Relaxed point defects in ZrTi7N8 (Fm-3m)

Each is one defect in a periodic cell, named by the atoms that it adds and removes. Nearby atoms may have rearranged, and its site needn't be the most stable one. Unless it was free, the lattice is the bulk crystal's, which may come from another functional.

One interstitial H atom (HN32Ti28Zr4), relaxed in r2SCAN with the lattice free:
65
Lattice="-0.0091 -0.0091 -8.5901 8.5901 -0.0091 0.0091 8.5901 -8.6084 -8.5901" pbc="T T T"
Ti 10.682 -6.516 -13.089
Ti 8.591 -8.608 -12.887
Zr 12.872 -8.607 -12.878
Ti 6.444 -6.462 -12.898
N 8.583 -6.522 -12.898
N 12.858 -6.427 -12.865
Zr 8.591 -4.327 -12.878
N 10.771 -4.34 -12.865
Ti 12.853 -4.346 -12.859
H 11.286 -5.913 -11.292
N 8.596 -8.603 -10.802
N 12.858 -4.34 -10.778
N 6.472 -6.466 -10.738
Ti 8.494 -6.461 -10.743
N 10.691 -6.507 -10.698
Ti 13.083 -6.516 -10.688
Ti 6.444 -4.306 -10.743
N 8.583 -4.307 -10.682
Ti 10.682 -4.116 -10.688
Zr 8.6 -8.599 -8.606
N 10.795 -8.603 -8.602
Ti 12.881 -8.608 -8.597
Ti 6.453 -6.454 -8.584
N 12.892 -6.522 -8.589
N 8.596 -6.403 -8.602
N 6.486 -4.308 -8.585
Ti 8.591 -4.317 -8.597
N 10.676 -4.307 -8.589
Zr 12.872 -4.327 -8.597
Ti 6.432 -2.167 -8.569
N 8.577 -2.21 -8.583
Ti 2.145 -2.146 -8.584
N 4.292 -2.113 -8.585
N 6.389 -0.022 -8.583
Ti 10.737 -6.461 -8.5
Ti 8.578 -6.454 -6.459
N 10.732 -6.466 -6.478
Ti 12.892 -6.462 -6.45
N 8.579 -4.308 -6.493
Ti 10.737 -4.306 -6.45
Ti 2.145 -0.021 -6.459
N 4.292 -0.02 -6.493
N 15.03 -6.469 -6.437
Ti 6.429 -4.292 -6.435
N 12.88 -4.318 -6.383
Ti 4.307 -2.17 -6.435
N 6.437 -2.162 -6.443
Ti 8.563 -2.167 -6.438
N 10.729 -2.168 -6.437
Ti 6.432 -0.036 -6.438
N 8.577 -0.022 -6.395
N 6.386 -4.309 -4.296
N 4.29 -2.213 -4.296
Ti 6.429 -2.17 -4.313
Ti 2.147 -2.146 -4.308
N 8.579 -2.113 -4.298
N 2.086 -0.007 -4.308
N 6.486 -0.02 -4.298
Ti 4.302 -2.146 -2.153
Ti 8.578 -2.146 -2.151
Ti 2.147 -0.096 -2.153
Ti 6.453 -0.021 -2.151
N 6.44 -2.159 -2.145
N 2.142 -2.118 -2.148
N 4.302 -0.007 -2.092

One Zr vacancy (N48Ti42Zr5), relaxed in r2SCAN:
95
Lattice="8.5689 4.2844 -4.2844 4.2844 -8.5689 -4.2844 -8.5689 4.2844 -4.2844" pbc="T T T"
Ti 2.224 0 -10.796
N 4.287 0.001 -10.661
N 2.149 2.136 -10.718
Ti -2.224 -2.227 -8.569
N -0.009 -2.198 -8.58
N 8.578 -2.194 -8.575
Ti 10.787 -2.224 -8.565
Ti 2.161 -2.139 -8.568
N 4.287 -2.083 -8.584
Ti 6.412 -2.135 -8.561
N -2.202 -0.021 -8.575
Zr 0 -0.002 -8.571
N 2.202 -0.006 -8.59
N 6.373 0.004 -8.578
Ti 2.154 2.125 -8.572
N 4.29 2.089 -8.579
N 0.007 2.18 -8.581
Ti 0.005 4.23 -8.575
N 2.089 4.294 -8.573
N 0.002 6.376 -8.57
Ti 4.289 0.006 -8.515
Ti -2.218 -4.281 -6.508
N -0.01 -4.291 -6.478
N 8.577 -4.295 -6.483
Ti -4.284 -2.225 -6.509
N -4.29 -0.01 -6.48
N 4.292 0.013 -6.465
N 0.002 4.3 -6.486
Ti 0.003 6.511 -6.511
Ti 2.157 -4.277 -6.42
N 4.282 -4.3 -6.367
Ti 6.408 -4.283 -6.423
Ti 0.003 -2.159 -6.45
Ti 8.566 -2.165 -6.443
N -2.149 -2.149 -6.433
N 2.142 -2.141 -6.425
Ti 4.284 -2.13 -6.414
N 6.427 -2.14 -6.425
Ti -2.154 -0.003 -6.444
N -0.007 -0.013 -6.389
Ti 2.142 0 -6.427
Ti 6.439 0.003 -6.409
N 8.575 0.01 -6.373
N -2.143 2.14 -6.428
Ti 0 2.13 -6.439
N 2.143 2.141 -6.429
N 6.433 2.149 -6.421
Ti -4.281 2.165 -6.41
Ti 4.281 2.159 -6.403
N -4.293 4.295 -6.371
Ti -2.123 4.283 -6.43
Ti 2.127 4.277 -6.434
N 4.294 4.291 -6.375
N -2.134 6.434 -6.434
N 2.138 6.433 -6.433
Ti 6.503 4.281 -6.345
N 4.282 -6.376 -4.284
Zr 0 -4.284 -4.284
N 2.196 -4.294 -4.28
Ti 4.28 -4.23 -4.278
N 4.277 -2.18 -4.272
Ti -2.142 -2.142 -4.284
N -0.006 -2.089 -4.274
Ti 2.13 -2.125 -4.282
Ti 6.427 -2.142 -4.284
Zr -4.284 -0.001 -4.285
N -2.089 -0.004 -4.275
Ti -0.005 -0.006 -4.339
N 2.083 0.006 -4.263
Zr 4.284 0.002 -4.283
N 6.486 0.021 -4.278
Ti -2.127 2.135 -4.292
N -0.002 2.083 -4.269
Ti 2.123 2.139 -4.285
Ti -6.503 2.224 -4.288
N -4.294 2.194 -4.278
N 4.293 2.198 -4.274
Ti 6.508 2.227 -4.284
N -6.379 4.284 -4.284
Ti -4.231 4.279 -4.279
N -2.179 4.284 -4.284
Zr 0 4.284 -4.284
N 2.179 4.285 -4.285
Ti 4.231 4.29 -4.29
N 6.379 4.285 -4.285
N -0.002 -0.001 -2.193
Ti 2.142 -4.284 -2.142
Ti 0 -2.06 -2.06
N 2.136 -2.136 -2.135
Ti 2.061 0 -2.057
Ti -4.284 2.142 -2.142
N -2.138 2.136 -2.136
Ti -0.003 2.058 -2.058
N 2.134 2.135 -2.135
Ti 4.284 2.142 -2.142

One Ti vacancy (N48Ti41Zr6), relaxed in r2SCAN:
95
Lattice="8.5689 4.2844 -4.2844 4.2844 -8.5689 -4.2844 -8.5689 4.2844 -4.2844" pbc="T T T"
N 2.148 -2.131 -10.705
Ti 2.192 0.062 -10.7
N 2.068 2.143 -10.712
Ti 2.188 4.225 -10.718
N 4.287 -0.092 -10.65
N -2.092 -4.28 -8.561
Ti -0.002 -4.271 -8.555
Ti 8.571 -4.271 -8.556
N 10.661 -4.277 -8.564
N -0.001 -2.188 -8.564
N 8.571 -2.19 -8.572
Ti 2.16 -2.139 -8.573
N 4.286 -2.087 -8.573
Ti 6.412 -2.146 -8.577
N -2.196 -0.001 -8.568
Zr 0 0 -8.569
N 2.196 0.001 -8.57
Ti 4.286 0.045 -8.614
N 6.375 0.001 -8.57
Ti 2.192 2.131 -8.631
N 0.001 2.188 -8.573
Ti 0.002 4.271 -8.582
N 2.092 4.28 -8.577
N 0.004 6.388 -8.565
Zr -4.284 -4.23 -8.514
Ti -2.192 -2.131 -8.506
Ti 10.757 -2.135 -8.51
N 4.287 2.081 -8.477
N -0.002 -4.288 -6.474
N 8.57 -4.28 -6.473
N 4.286 0.004 -6.482
N -4.287 0.092 -6.488
N 0.005 4.26 -6.487
N 6.421 -6.421 -6.416
Ti 2.157 -4.292 -6.43
N 4.283 -4.288 -6.371
Ti 6.409 -4.288 -6.424
Ti -2.188 -4.225 -6.42
N -2.068 -2.143 -6.426
Ti 0.065 -2.148 -6.421
N 2.168 -2.143 -6.426
Ti 4.284 -2.142 -6.427
N 6.401 -2.142 -6.427
Ti 8.504 -2.136 -6.433
Ti -2.192 -0.062 -6.438
N -0.001 -0.005 -6.381
Ti 2.16 0.004 -6.43
Ti 6.412 0.008 -6.423
N 8.571 0.003 -6.379
N -2.148 2.131 -6.433
N 2.148 2.136 -6.438
N 6.427 2.147 -6.426
Ti -4.291 2.202 -6.416
Ti 0 2.152 -6.417
Ti 4.291 2.152 -6.367
N -4.289 4.308 -6.366
Ti -2.142 4.284 -6.427
Ti 2.151 4.265 -6.435
N 4.288 4.281 -6.388
Ti 0.006 6.367 -6.437
N 2.143 6.426 -6.431
N 4.282 -6.366 -4.377
Zr 0 -4.284 -4.284
N 2.194 -4.285 -4.283
N 4.283 -2.197 -4.281
Ti -2.188 -2.149 -4.344
N -0.002 -2.094 -4.281
Ti 2.157 -2.138 -4.277
Ti 6.409 -2.145 -4.28
Zr -4.284 -0.055 -4.339
N -2.092 -0.008 -4.289
Ti -0.002 -0.013 -4.298
N 2.088 0 -4.281
Zr 4.284 0.007 -4.278
N 6.481 0.004 -4.285
Ti -6.427 2.142 -4.284
Ti -2.151 2.134 -4.304
N -0.005 2.082 -4.308
Ti 2.142 2.142 -4.284
N -4.288 2.181 -4.288
N 4.289 2.203 -4.26
Ti 6.436 2.15 -4.265
N -2.197 4.281 -4.284
Zr 0 4.278 -4.291
N 2.197 4.285 -4.288
Ti 4.283 -4.329 -4.24
N -0.004 0.004 -2.181
Ti -4.284 2.133 -2.151
Ti -0.006 2.132 -2.202
Ti 4.284 2.132 -2.152
Ti 0 -2.133 -2.133
N 2.142 -2.141 -2.138
Ti -2.142 0 -2.142
Ti 2.133 0.02 -2.134
N -2.143 2.138 -2.143

One N vacancy (N47Ti42Zr6), relaxed in r2SCAN:
95
Lattice="8.5689 4.2844 -4.2844 4.2844 -8.5689 -4.2844 -8.5689 4.2844 -4.2844" pbc="T T T"
Ti 0.002 -2.14 -10.701
Ti 4.282 -2.132 -10.711
Ti 6.424 -0.098 -10.712
Ti 2.154 -0.005 -10.71
N 4.291 0.01 -10.657
N 2.133 2.141 -10.71
Ti 4.19 2.145 -10.714
Ti -2.14 -2.145 -8.666
Zr -4.278 -4.281 -8.559
N -2.09 -4.279 -8.563
Ti -0.003 -4.275 -8.568
N 6.48 -4.279 -8.565
N -0.007 -2.194 -8.56
N 8.574 -2.194 -8.569
Ti 2.129 -2.142 -8.574
N 4.278 -2.087 -8.567
Ti 6.424 -2.131 -8.564
N -2.195 -0.006 -8.563
Zr -0.009 -0.006 -8.563
N 2.193 0.001 -8.569
Ti 4.292 0.004 -8.573
N 6.372 0.006 -8.575
Ti 2.154 2.141 -8.564
N 4.291 2.088 -8.578
N 0.007 2.191 -8.572
Ti -0.007 4.285 -8.559
N 2.091 4.288 -8.573
N 0.001 6.377 -8.573
Ti 6.424 2.143 -8.471
N -0.007 -4.277 -6.482
N 8.576 -4.281 -6.475
N -4.279 -0.008 -6.477
N 4.278 -0.001 -6.482
N 0.001 4.285 -6.481
Ti -0.002 -6.416 -6.422
Ti 4.287 -6.422 -6.413
Ti 2.128 -4.285 -6.422
N 4.279 -4.285 -6.376
Ti 6.43 -4.279 -6.418
Ti 0.095 -2.146 -6.423
N 2.152 -2.142 -6.427
Ti 4.274 -2.147 -6.422
N 6.426 -2.142 -6.427
Ti 8.58 -2.137 -6.432
N -0.007 -0.009 -6.375
Ti 2.129 0.005 -6.427
Ti 6.424 -0.005 -6.438
N 8.574 0 -6.374
Ti -2.14 0.097 -6.424
Ti -4.282 2.129 -6.432
Ti 0.002 2.132 -6.429
Ti 4.282 2.142 -6.437
N 6.424 2.139 -6.415
N -2.139 2.153 -6.43
N 2.142 2.152 -6.417
N -4.285 4.28 -6.372
Ti -2.144 4.268 -6.426
Ti 2.147 4.3 -6.429
N 4.286 4.289 -6.377
N -2.142 6.417 -6.436
N 2.139 6.415 -6.424
Ti 2.154 -6.42 -4.284
N 4.29 -6.376 -4.276
Zr -0.013 -4.278 -4.291
N 2.192 -4.285 -4.284
Ti 4.295 -4.289 -4.28
N 4.279 -2.193 -4.284
Ti 6.43 -2.151 -4.289
N -0.007 -2.087 -4.291
Ti 2.128 -2.147 -4.284
Zr -4.278 -0.009 -4.288
N -2.09 -0.006 -4.29
Ti -0.003 -0.001 -4.294
N 2.09 -0.004 -4.28
Zr 4.289 0.007 -4.285
N 6.48 -0.004 -4.29
Ti -6.427 2.15 -4.284
Ti -2.141 2.133 -4.285
N -0.001 2.088 -4.28
Ti 2.14 2.142 -4.268
Ti 6.431 2.144 -4.3
N -4.284 2.192 -4.284
N 4.285 2.197 -4.285
N -2.194 4.28 -4.28
Zr 0.004 4.285 -4.291
Ti 4.277 4.275 -4.285
N 6.376 4.289 -4.288
Ti -0.002 -2.147 -2.153
N 0 0 -2.192
N 2.145 2.146 -2.153
Ti 2.154 -4.285 -2.149
N 2.143 -2.142 -2.144
Ti -2.143 -0.001 -2.15
Ti 2.143 0 -2.133
N -2.141 2.144 -2.142
